Relaxed structures from a DFT study of one Ru atom on free-standing monolayer h-BN with a six-atom hole (one ring) whose 6 rim atoms each carry one H

They can include metastable forms and reference structures, such as a clean host or a free molecule. Learned potentials proposed many of the starting structures, and made any amorphous part.

A slab (B33H6N33Ru), relaxed in r2SCAN+rVV10:
73
Lattice="14.9964 0 0 -7.4982 12.9873 0 0 0 14" pbc="T T F"
H 0.906 0.482 5.863
H -5.502 11.967 6.247
H 7.46 11.266 6.972
N -4.948 11.571 7.087
N 8.746 9.392 7.21
B -4.997 10.117 7.219
B 7.486 10.066 7.155
N 3.772 0.73 7.329
B 6.242 7.927 7.333
B 8.748 7.939 7.325
N 6.248 9.375 7.261
B 4.987 10.1 7.319
N 4.945 11.517 7.339
H 5.815 12.023 7.286
B -3.693 12.295 7.273
Ru -6.55 12.98 7.348
N 6.263 0.728 7.437
B 2.44 1.372 7.433
B 5.008 1.451 7.405
N 5.001 2.889 7.446
N 6.249 5.054 7.436
B 4.99 5.761 7.429
B 7.496 5.774 7.42
N 2.498 7.214 7.444
N 4.995 7.208 7.387
N 7.499 7.22 7.354
N 9.996 7.227 7.407
B 3.745 7.932 7.4
B -3.751 7.95 7.421
N -3.755 9.399 7.363
N 3.744 9.373 7.383
B -2.491 10.111 7.4
B 2.499 10.103 7.432
N -2.475 11.551 7.391
B -1.229 12.277 7.441
B 3.748 12.267 7.446
N 8.757 0.729 7.499
N 11.258 0.733 7.537
B 7.507 1.451 7.474
B 10.001 1.453 7.534
N 7.502 2.894 7.473
B 3.731 3.581 7.485
B 6.246 3.61 7.453
B 8.748 3.615 7.499
N 3.743 5.036 7.471
N 8.748 5.059 7.468
B -2.5 5.785 7.547
B 2.499 5.769 7.482
B 9.997 5.781 7.478
N -2.504 7.229 7.484
N -0.001 7.221 7.502
B -1.248 7.943 7.48
B 1.25 7.938 7.466
N -1.248 9.386 7.45
N 1.25 9.381 7.456
B 0.005 10.106 7.462
N 0.011 11.549 7.472
N 2.498 11.548 7.461
B 1.257 12.272 7.482
H 13.534 0.868 7.646
B 12.478 1.468 7.63
N 2.483 2.846 7.551
N 10 2.895 7.552
B 11.245 3.62 7.603
N -1.254 5.065 7.608
N 1.253 5.056 7.553
N 11.245 5.063 7.556
B 0.003 5.776 7.56
N 12.494 2.892 7.697
B -1.246 3.626 7.747
B 1.263 3.611 7.67
N 0.008 2.981 7.911
H 0.049 1.996 8.137

A slab (B33H6N33Ru), relaxed in r2SCAN+rVV10:
73
Lattice="14.9964 0 0 -7.4982 12.9873 0 0 0 14" pbc="T T F"
H 1.479 0.876 6.067
H 13.477 0.821 6.36
B 2.508 1.455 6.369
Ru 7.96 12.131 6.419
N 3.715 0.705 6.518
B 12.446 1.439 6.499
N -0.017 2.933 6.512
N 2.486 2.874 6.463
N 12.474 2.865 6.522
B -1.268 3.599 6.506
B 1.229 3.607 6.478
B 3.736 3.605 6.537
N -1.269 5.041 6.5
N 1.238 5.048 6.483
B -2.516 5.754 6.538
B -0.016 5.762 6.492
B 2.486 5.768 6.518
N -2.513 7.194 6.54
N -0.015 7.205 6.498
N 2.486 7.207 6.525
B -1.265 7.92 6.516
B 1.235 7.926 6.51
N -1.268 9.365 6.518
N 1.232 9.369 6.519
B -0.017 10.087 6.514
N -2.531 11.528 6.537
N -0.027 11.531 6.52
B -1.276 12.251 6.532
N 6.221 0.707 6.564
N 8.721 0.709 6.587
N 11.224 0.714 6.611
B 4.977 1.432 6.555
B 7.474 1.43 6.585
B 9.969 1.432 6.6
H -0.016 1.926 6.557
N 4.977 2.873 6.562
N 7.475 2.872 6.604
N 9.974 2.872 6.594
B 6.229 3.598 6.597
B 8.725 3.595 6.611
B 11.224 3.592 6.57
N 3.737 5.045 6.558
N 6.23 5.039 6.621
N 8.728 5.034 6.633
N 11.23 5.032 6.578
B 4.987 5.773 6.604
B 7.479 5.762 6.647
B 9.98 5.751 6.622
N 4.992 7.216 6.626
N 9.986 7.189 6.65
B -3.762 7.904 6.595
B 3.738 7.929 6.578
N -3.756 9.347 6.601
N 3.733 9.366 6.595
B -2.516 10.079 6.553
B 2.485 10.089 6.563
N 2.472 11.533 6.571
B -3.778 12.249 6.595
B 1.226 12.252 6.552
N 7.482 7.2 6.683
B 8.733 7.912 6.706
B 6.246 7.952 6.678
N 6.258 9.399 6.708
B -5.007 10.034 6.715
B 4.987 10.085 6.716
B 7.518 10.165 6.672
B 3.724 12.25 6.676
N 8.743 9.344 6.754
N -5.01 11.492 6.777
N 4.917 11.502 6.846
H 5.778 11.959 7.137
H -5.647 11.871 7.568
H 7.589 12.294 7.933

A slab (B33H6N33Ru), relaxed in r2SCAN+rVV10:
73
Lattice="14.9964 0 0 -7.4982 12.9873 0 0 0 14" pbc="T T F"
H 0.544 0.422 6.069
H 0.041 2.163 6.432
H -5.751 12.013 6.863
N 0.048 2.903 7.222
N 2.529 2.9 7.249
N -4.925 11.495 7.154
N 3.724 0.719 7.293
B 2.431 1.427 7.328
B 4.984 1.433 7.324
N 5.016 2.879 7.321
B 1.309 3.634 7.287
B 3.774 3.607 7.298
B -4.977 10.088 7.324
B -3.733 12.263 7.285
N 6.247 0.715 7.376
N 8.755 0.713 7.446
B 7.5 1.432 7.399
N 7.514 2.875 7.382
N 10.017 2.874 7.439
B -1.224 3.591 7.404
B 6.264 3.596 7.357
B 8.762 3.595 7.405
B 11.264 3.594 7.445
N 6.269 5.041 7.372
N 8.768 5.037 7.397
N 11.27 5.034 7.436
N 1.278 5.061 7.403
N 3.774 5.053 7.356
B 0.024 5.768 7.449
B 2.53 5.777 7.41
B 5.022 5.767 7.384
B 7.517 5.758 7.392
B 10.018 5.757 7.415
N 5.02 7.209 7.428
N 7.519 7.202 7.409
N 10.019 7.198 7.414
B -3.729 7.923 7.448
B 6.27 7.924 7.435
B 8.768 7.917 7.401
N -3.73 9.362 7.43
N 8.762 9.363 7.391
B -2.485 10.094 7.439
N -2.484 11.537 7.406
B -1.241 12.259 7.425
N 11.261 0.716 7.539
B 10.003 1.432 7.466
N 12.525 2.865 7.481
N -1.224 5.03 7.463
B -2.477 5.757 7.468
N -2.479 7.198 7.481
N 0.018 7.207 7.485
N 2.52 7.214 7.466
B -1.233 7.928 7.488
B 1.268 7.931 7.489
B 3.769 7.931 7.469
N -1.235 9.369 7.484
N 1.263 9.371 7.507
N 3.763 9.368 7.507
N 6.274 9.37 7.483
B 0.012 10.094 7.494
B 2.513 10.092 7.514
B 5.012 10.089 7.5
B 7.524 10.058 7.504
N 0.009 11.537 7.478
N 2.504 11.535 7.522
N 4.963 11.506 7.495
H 5.835 12.009 7.451
B 3.757 12.248 7.527
B 1.257 12.256 7.485
Ru 0.508 0.828 7.583
B 12.479 1.444 7.632
H 7.543 11.261 7.642
H 13.495 0.842 7.931

A slab (B33H6N33Ru, net moment 2 μB), relaxed in r2SCAN+rVV10:
73
Lattice="14.9964 0 0 -7.4982 12.9873 0 0 0 14" pbc="T T F"
H 7.645 12.031 5.839
H 1.495 0.862 6.57
H 5.826 12.015 6.697
B 2.563 1.453 6.854
H 0.005 1.95 6.875
N 2.518 2.877 6.899
N 0.018 2.956 6.924
B 1.267 3.622 6.924
N 4.957 11.527 6.861
N 3.759 0.716 6.987
N 11.265 0.736 7.033
B 5.017 1.444 7.015
B 10.008 1.454 7.044
N 5.016 2.889 6.985
N 7.514 2.893 7.033
B -1.23 3.623 7.01
B 3.775 3.617 6.957
B 6.268 3.617 7.007
B 8.763 3.617 7.042
N -1.227 5.062 7.041
N 1.281 5.062 6.98
N 3.778 5.061 6.975
N 6.271 5.061 7.001
N 8.768 5.058 7.042
B 0.027 5.781 7.026
B 2.528 5.785 6.99
B 5.03 5.793 6.989
B 7.521 5.785 7.026
N 2.532 7.225 7.023
N 5.039 7.241 6.995
N 7.526 7.228 7.039
B 3.782 7.95 7.018
B 6.294 7.977 7.012
N 3.78 9.388 7.027
N 6.314 9.439 7.021
B 2.527 10.109 7.045
B 5.03 10.116 6.97
B 3.758 12.272 6.983
N 6.262 0.725 7.063
N 8.761 0.73 7.055
B 7.512 1.449 7.051
B 12.487 1.464 7.091
N 10.013 2.894 7.051
N 12.515 2.888 7.055
B 11.262 3.616 7.051
N 11.27 5.054 7.056
B -2.475 5.778 7.066
B 10.021 5.777 7.059
N -2.468 7.215 7.092
N 0.031 7.221 7.059
N 10.028 7.214 7.084
B -3.717 7.933 7.111
B -1.22 7.94 7.091
B 1.28 7.945 7.05
B 8.78 7.939 7.09
N -1.219 9.382 7.112
N 1.277 9.386 7.067
B -2.472 10.1 7.133
B 0.026 10.105 7.092
N -2.49 11.544 7.119
N 0.013 11.55 7.092
N 2.51 11.553 7.052
B -3.764 12.244 7.106
B -1.242 12.265 7.091
B 1.261 12.271 7.07
H 13.532 0.853 7.193
N -3.709 9.368 7.151
N 8.79 9.371 7.169
B -4.955 10.089 7.19
B 7.583 10.155 7.18
N -4.982 11.511 7.218
Ru -6.785 12.294 7.271
H 7.429 11.169 8.161

A slab (B33H6N33Ru), relaxed in r2SCAN+rVV10:
73
Lattice="14.9964 0 0 -7.4982 12.9873 0 0 0 14" pbc="T T F"
H 0.086 2.091 5.721
N 0.022 2.961 6.274
N 12.504 2.877 6.542
B -1.247 3.619 6.455
B 1.278 3.642 6.512
B 11.24 3.603 6.598
N 11.245 5.041 6.612
N -1.251 5.05 6.586
N 1.252 5.072 6.609
B -2.503 5.769 6.631
B -0.001 5.782 6.613
B 9.992 5.761 6.65
N 6.225 0.719 6.721
N 8.739 0.718 6.719
N 11.256 0.723 6.748
B 4.958 1.435 6.734
B 7.479 1.435 6.707
B 9.988 1.437 6.702
B 12.47 1.462 6.696
N 2.491 2.896 6.659
N 4.987 2.88 6.707
N 7.491 2.877 6.688
N 9.997 2.877 6.651
B 3.743 3.605 6.663
B 6.237 3.596 6.691
B 8.739 3.597 6.664
N 6.243 5.039 6.68
N 8.744 5.038 6.658
N 3.745 5.051 6.65
B 2.503 5.781 6.664
B 4.994 5.764 6.68
B 7.491 5.757 6.678
N -2.503 7.207 6.678
N -0.006 7.218 6.673
N 2.495 7.218 6.706
N 4.993 7.205 6.712
N 7.493 7.199 6.695
N 9.994 7.2 6.678
B -3.753 7.927 6.692
B -1.256 7.937 6.692
B 1.245 7.939 6.709
B 3.745 7.931 6.727
B 6.244 7.918 6.722
B 8.743 7.917 6.696
N -3.752 9.364 6.718
N -1.256 9.377 6.724
N 1.242 9.379 6.741
N 8.737 9.36 6.709
B -5.001 10.089 6.714
B -2.508 10.1 6.733
B -0.008 10.1 6.74
B 7.493 10.053 6.73
H 7.494 11.254 6.729
N -4.952 11.502 6.717
N -0.008 11.543 6.746
H -5.817 12.028 6.72
B -1.262 12.263 6.744
B 1.24 12.261 6.746
N 3.697 0.725 6.805
H 13.534 0.841 6.765
N 3.74 9.368 6.76
N 6.247 9.361 6.753
B 2.493 10.097 6.762
B 4.989 10.084 6.782
N -2.504 11.542 6.755
N 2.489 11.542 6.77
N 4.945 11.502 6.825
H 5.824 11.99 6.842
B -3.759 12.267 6.77
B 3.744 12.252 6.79
B 2.423 1.456 6.961
Ru 0.432 0.956 7.446
H 1.84 0.961 8.279
